Relaxed structures from a DFT study of cyclo[CH(SiCl2)CHCHCHCH] adsorbed on Si-terminated NbSi2(10-12)

They can include metastable forms and reference structures, such as a clean host or a free molecule. Learned potentials proposed many of the starting structures, and made any amorphous part.

A slab (C5Cl2H5Nb27Si61), relaxed in rev-vdW-DF2 with the first 45 atoms held:
100
Lattice="14.3393 0 0 -4.658 10.7008 0 0 0 25" pbc="T T F"
Si 10.837 1.617 6
Si 6.56 2.243 6.037
Si -0.275 5.184 6
Si 9.787 5.81 6.037
Si 2.952 8.751 6
Si -1.325 9.377 6.037
Si 13.782 0.504 6.487
Si 2.67 4.071 6.487
Si 5.897 7.638 6.487
Nb 8.364 0.541 6.881
Si 4.105 1.081 6.863
Nb 11.592 4.108 6.881
Si 7.332 4.648 6.863
Nb 0.479 7.674 6.881
Si 10.559 8.215 6.863
Nb 0.284 2.986 7.313
Nb 3.511 6.553 7.313
Nb 6.738 10.12 7.313
Nb 1.702 0.082 7.744
Nb 4.929 3.648 7.744
Nb 8.156 7.215 7.744
Si 9.119 3.031 7.763
Si -1.993 6.598 7.763
Si 1.234 10.165 7.763
Si 12.238 1.901 8.138
Si 1.126 5.468 8.138
Si 4.353 9.035 8.138
Si 6.803 2.023 8.588
Si 2.526 2.649 8.626
Si 10.03 5.59 8.588
Si 5.753 6.216 8.626
Si -1.082 9.157 8.588
Si 8.981 9.783 8.626
Si 9.748 0.911 9.076
Si -1.364 4.478 9.076
Si 1.863 8.045 9.076
Nb 4.331 0.947 9.47
Si 0.071 1.487 9.451
Nb 7.558 4.514 9.47
Si 3.298 5.054 9.451
Nb 10.785 8.081 9.47
Si 6.525 8.621 9.451
Nb 10.589 3.393 9.901
Nb -0.523 6.96 9.901
Nb 2.704 10.526 9.901
Nb 12.016 0.491 10.304
Si 5.101 3.429 10.317
Nb 0.894 4.063 10.299
Si 8.322 6.995 10.327
Nb 4.114 7.63 10.303
Si -2.778 10.562 10.336
Si 8.229 2.301 10.695
Si 11.443 5.868 10.7
Si 0.323 9.437 10.708
Si 1.72 6.621 11.148
Si 2.672 2.414 11.228
Si 12.83 3.066 11.167
Si 5.94 5.985 11.207
Si 4.955 10.217 11.176
Si 9.164 9.541 11.322
Si 5.745 1.302 11.703
Si 8.927 4.89 11.708
Si -2.217 8.45 11.814
Nb 0.295 1.407 12.011
Nb 3.524 4.979 12.023
Nb 6.738 8.511 12.029
Si 10.462 1.882 12.207
Si -0.641 5.457 12.22
Si 2.624 8.999 12.159
Nb 3.387 0.22 12.436
Nb 6.613 3.762 12.392
Nb 9.787 7.285 12.442
Nb 11.188 4.424 12.809
Si 12.255 0.234 12.939
Nb 7.993 0.895 12.861
Si 1.134 3.807 12.948
Si 4.397 7.37 12.947
Nb 0.086 8.075 12.898
Si 4.26 2.747 13.029
Si 7.333 6.202 13.171
Si -3.638 9.918 13.231
Si 12.814 2.602 13.572
Si 8.949 3.288 13.599
Si 1.731 6.212 13.554
Si 4.918 9.722 13.582
Si 1.203 10.353 13.562
Si -2.173 6.74 13.663
H 8.366 8.442 14.868
C 9.432 8.242 14.97
Si -0.908 9.07 15.123
C -3.88 9.338 15.067
Cl 3.392 0.604 15.172
C 9.99 7.011 15.189
H 9.44 6.075 15.29
C -2.869 7.14 15.441
H -4.221 10.209 15.647
C -2.663 8.635 15.733
H -2.464 6.462 16.206
H -2.698 8.834 16.82
Cl 0.282 8.8 16.843

A slab (C5Cl2H5Nb27Si61), relaxed in rev-vdW-DF2 with the first 45 atoms held:
100
Lattice="14.3393 0 0 -4.658 10.7008 0 0 0 25" pbc="T T F"
Si 10.837 1.617 6
Si 6.56 2.243 6.037
Si -0.275 5.184 6
Si 9.787 5.81 6.037
Si 2.952 8.751 6
Si -1.325 9.377 6.037
Si 13.782 0.504 6.487
Si 2.67 4.071 6.487
Si 5.897 7.638 6.487
Nb 8.364 0.541 6.881
Si 4.105 1.081 6.863
Nb 11.592 4.108 6.881
Si 7.332 4.648 6.863
Nb 0.479 7.674 6.881
Si 10.559 8.215 6.863
Nb 0.284 2.986 7.313
Nb 3.511 6.553 7.313
Nb 6.738 10.12 7.313
Nb 1.702 0.082 7.744
Nb 4.929 3.648 7.744
Nb 8.156 7.215 7.744
Si 9.119 3.031 7.763
Si -1.993 6.598 7.763
Si 1.234 10.165 7.763
Si 12.238 1.901 8.138
Si 1.126 5.468 8.138
Si 4.353 9.035 8.138
Si 6.803 2.023 8.588
Si 2.526 2.649 8.626
Si 10.03 5.59 8.588
Si 5.753 6.216 8.626
Si -1.082 9.157 8.588
Si 8.981 9.783 8.626
Si 9.748 0.911 9.076
Si -1.364 4.478 9.076
Si 1.863 8.045 9.076
Nb 4.331 0.947 9.47
Si 0.071 1.487 9.451
Nb 7.558 4.514 9.47
Si 3.298 5.054 9.451
Nb 10.785 8.081 9.47
Si 6.525 8.621 9.451
Nb 10.589 3.393 9.901
Nb -0.523 6.96 9.901
Nb 2.704 10.526 9.901
Nb 12 0.499 10.306
Si 5.093 3.45 10.312
Nb 0.907 4.056 10.311
Si 8.314 6.992 10.318
Nb 4.124 7.625 10.3
Si -2.798 10.566 10.314
Si 8.234 2.302 10.696
Si 11.45 5.872 10.708
Si 0.336 9.431 10.707
Si 1.733 6.62 11.132
Si 12.831 3.075 11.184
Si 9.156 9.546 11.197
Si 4.955 10.195 11.168
Si 5.953 6.009 11.253
Si 2.724 2.432 11.372
Si 5.689 1.333 11.74
Si 8.956 4.9 11.705
Si -2.172 8.467 11.7
Nb 0.284 1.379 12.023
Nb 3.552 4.955 12.045
Nb 6.76 8.514 12.042
Si 10.471 1.905 12.211
Si -0.657 5.456 12.222
Si 2.597 9.05 12.234
Nb 3.291 0.169 12.423
Nb 6.625 3.78 12.365
Nb 9.821 7.337 12.401
Nb 7.993 0.905 12.827
Si 12.272 0.226 12.943
Si 1.115 3.815 12.946
Nb 11.201 4.459 12.868
Si 4.381 7.386 12.938
Nb 0.114 8.028 12.886
Si 7.435 6.202 13.199
Si -3.802 9.759 13.158
Si 4.376 2.729 13.287
Si 1.804 6.239 13.516
Si 12.773 2.577 13.587
Si 8.926 3.292 13.598
Si -2.18 6.867 13.576
Si 4.961 9.78 13.57
Si 0.989 10.444 13.578
H 1.964 1.629 14.787
C 2.904 1.122 15.007
C 4.234 1.83 15.013
C 5.217 0.641 15.279
Si 0.293 8.475 15.496
C -1.662 10.564 15.518
H -2.514 9.902 15.692
H 6.115 0.934 15.837
H 4.291 2.587 15.821
C -0.282 10.251 15.989
Cl 2.269 8.478 16.305
Cl -0.743 7.205 16.834
H -0.235 10.321 17.096

A slab (C5Cl2H5Nb27Si61), relaxed in rev-vdW-DF2 with the first 45 atoms held:
100
Lattice="14.3393 0 0 -4.658 10.7008 0 0 0 25" pbc="T T F"
Si 10.837 1.617 6
Si 6.56 2.243 6.037
Si -0.275 5.184 6
Si 9.787 5.81 6.037
Si 2.952 8.751 6
Si -1.325 9.377 6.037
Si 13.782 0.504 6.487
Si 2.67 4.071 6.487
Si 5.897 7.638 6.487
Nb 8.364 0.541 6.881
Si 4.105 1.081 6.863
Nb 11.592 4.108 6.881
Si 7.332 4.648 6.863
Nb 0.479 7.674 6.881
Si 10.559 8.215 6.863
Nb 0.284 2.986 7.313
Nb 3.511 6.553 7.313
Nb 6.738 10.12 7.313
Nb 1.702 0.082 7.744
Nb 4.929 3.648 7.744
Nb 8.156 7.215 7.744
Si 9.119 3.031 7.763
Si -1.993 6.598 7.763
Si 1.234 10.165 7.763
Si 12.238 1.901 8.138
Si 1.126 5.468 8.138
Si 4.353 9.035 8.138
Si 6.803 2.023 8.588
Si 2.526 2.649 8.626
Si 10.03 5.59 8.588
Si 5.753 6.216 8.626
Si -1.082 9.157 8.588
Si 8.981 9.783 8.626
Si 9.748 0.911 9.076
Si -1.364 4.478 9.076
Si 1.863 8.045 9.076
Nb 4.331 0.947 9.47
Si 0.071 1.487 9.451
Nb 7.558 4.514 9.47
Si 3.298 5.054 9.451
Nb 10.785 8.081 9.47
Si 6.525 8.621 9.451
Nb 10.589 3.393 9.901
Nb -0.523 6.96 9.901
Nb 2.704 10.526 9.901
Nb 12.007 0.491 10.311
Si 5.079 3.433 10.313
Nb 0.894 4.061 10.32
Si 8.288 6.985 10.303
Nb 4.115 7.63 10.303
Si -2.782 10.576 10.329
Si 8.215 2.314 10.701
Si 11.453 5.835 10.725
Si 0.335 9.451 10.71
Si 2.732 2.422 11.249
Si 12.834 3.068 11.183
Si 5.941 5.997 11.216
Si 1.725 6.629 11.165
Si 9.166 9.549 11.224
Si 4.955 10.194 11.165
Si 5.707 1.36 11.697
Si 8.939 4.893 11.673
Si -2.187 8.483 11.747
Nb 0.308 1.374 12.039
Nb 3.533 4.948 12.038
Nb 6.751 8.512 12.017
Si 10.516 1.842 12.215
Si -0.623 5.47 12.236
Si 2.598 9.013 12.18
Nb 3.378 0.211 12.436
Nb 6.567 3.789 12.412
Nb 9.782 7.313 12.381
Nb 7.978 0.859 12.836
Nb 11.165 4.423 12.924
Si 4.394 7.35 12.944
Nb 0.107 8.073 12.862
Si 12.344 0.16 12.962
Si 1.188 3.772 12.973
Si 4.169 2.647 13.224
Si 7.424 6.212 13.172
Si -3.766 9.777 13.316
Si 8.866 3.191 13.446
Si -2.213 6.766 13.537
Si 1.126 10.464 13.537
Si 12.847 2.6 13.563
Si 1.728 6.192 13.552
Si 4.933 9.72 13.561
H 3.301 0.068 15.024
Si 9.602 7.088 14.964
C -1.799 9.763 15.107
H 0.015 8.525 15.214
C -1.088 8.588 15.154
C -3.254 9.513 15.256
C -2.002 7.434 15.369
Cl 10.262 4.992 15.543
C -3.342 8.069 15.81
H -3.807 10.271 15.83
H -1.627 6.629 16.016
Cl 7.935 7.377 16.234
H -3.441 8.073 16.91

A slab (C5Cl2H5Nb27Si61), relaxed in rev-vdW-DF2 with the first 45 atoms held:
100
Lattice="14.3393 0 0 -4.658 10.7008 0 0 0 25" pbc="T T F"
Si 10.837 1.617 6
Si 6.56 2.243 6.037
Si -0.275 5.184 6
Si 9.787 5.81 6.037
Si 2.952 8.751 6
Si -1.325 9.377 6.037
Si 13.782 0.504 6.487
Si 2.67 4.071 6.487
Si 5.897 7.638 6.487
Nb 8.364 0.541 6.881
Si 4.105 1.081 6.863
Nb 11.592 4.108 6.881
Si 7.332 4.648 6.863
Nb 0.479 7.674 6.881
Si 10.559 8.215 6.863
Nb 0.284 2.986 7.313
Nb 3.511 6.553 7.313
Nb 6.738 10.12 7.313
Nb 1.702 0.082 7.744
Nb 4.929 3.648 7.744
Nb 8.156 7.215 7.744
Si 9.119 3.031 7.763
Si -1.993 6.598 7.763
Si 1.234 10.165 7.763
Si 12.238 1.901 8.138
Si 1.126 5.468 8.138
Si 4.353 9.035 8.138
Si 6.803 2.023 8.588
Si 2.526 2.649 8.626
Si 10.03 5.59 8.588
Si 5.753 6.216 8.626
Si -1.082 9.157 8.588
Si 8.981 9.783 8.626
Si 9.748 0.911 9.076
Si -1.364 4.478 9.076
Si 1.863 8.045 9.076
Nb 4.331 0.947 9.47
Si 0.071 1.487 9.451
Nb 7.558 4.514 9.47
Si 3.298 5.054 9.451
Nb 10.785 8.081 9.47
Si 6.525 8.621 9.451
Nb 10.589 3.393 9.901
Nb -0.523 6.96 9.901
Nb 2.704 10.526 9.901
Si 5.061 3.412 10.324
Nb 0.883 4.061 10.321
Si 8.292 6.988 10.315
Si -2.791 10.579 10.326
Nb 12.018 0.495 10.374
Nb 4.123 7.653 10.394
Si 8.183 2.294 10.698
Si 11.431 5.88 10.731
Si 0.311 9.442 10.711
Si 9.296 9.569 11.064
Si 2.727 2.424 11.247
Si 6.003 5.971 11.151
Si 1.737 6.642 11.203
Si 5.016 10.269 11.194
Si 12.849 3.144 11.264
Si -2.169 8.473 11.639
Si 5.689 1.334 11.732
Si 8.94 4.934 11.706
Nb 0.303 1.362 12.037
Nb 3.53 4.924 12.042
Nb 6.764 8.459 12.005
Si 10.359 1.913 12.087
Si 2.436 9.011 12.121
Si -0.68 5.467 12.176
Nb 3.345 0.202 12.423
Nb 6.56 3.784 12.401
Nb 9.753 7.395 12.416
Nb 7.975 0.863 12.894
Nb 11.176 4.473 12.945
Nb 0.038 7.999 12.872
Si 1.19 3.713 12.968
Si 4.732 6.992 13.1
Si 8.335 10.159 13.146
Si 4.164 2.623 13.235
Si 12.37 1.877 13.324
Si 7.299 6.189 13.276
Si -3.56 9.72 13.322
Si 4.571 9.301 13.353
Si 8.815 3.236 13.533
Si -2.284 6.965 13.547
Si 1.598 6.07 13.574
Si 1.006 10.408 13.605
Si 9.281 0.875 15.219
C 12.017 2.262 15.189
C 10.009 3.678 15.22
C 12.363 3.732 15.162
H -0.954 4.103 15.247
C 11.224 4.528 15.301
C 10.525 2.275 15.633
H 11.206 5.549 15.675
H 9.17 4.071 15.814
H 12.656 1.664 15.855
Cl 5.736 9.901 16.006
Cl 7.846 1.191 16.738
H 10.536 2.269 16.742
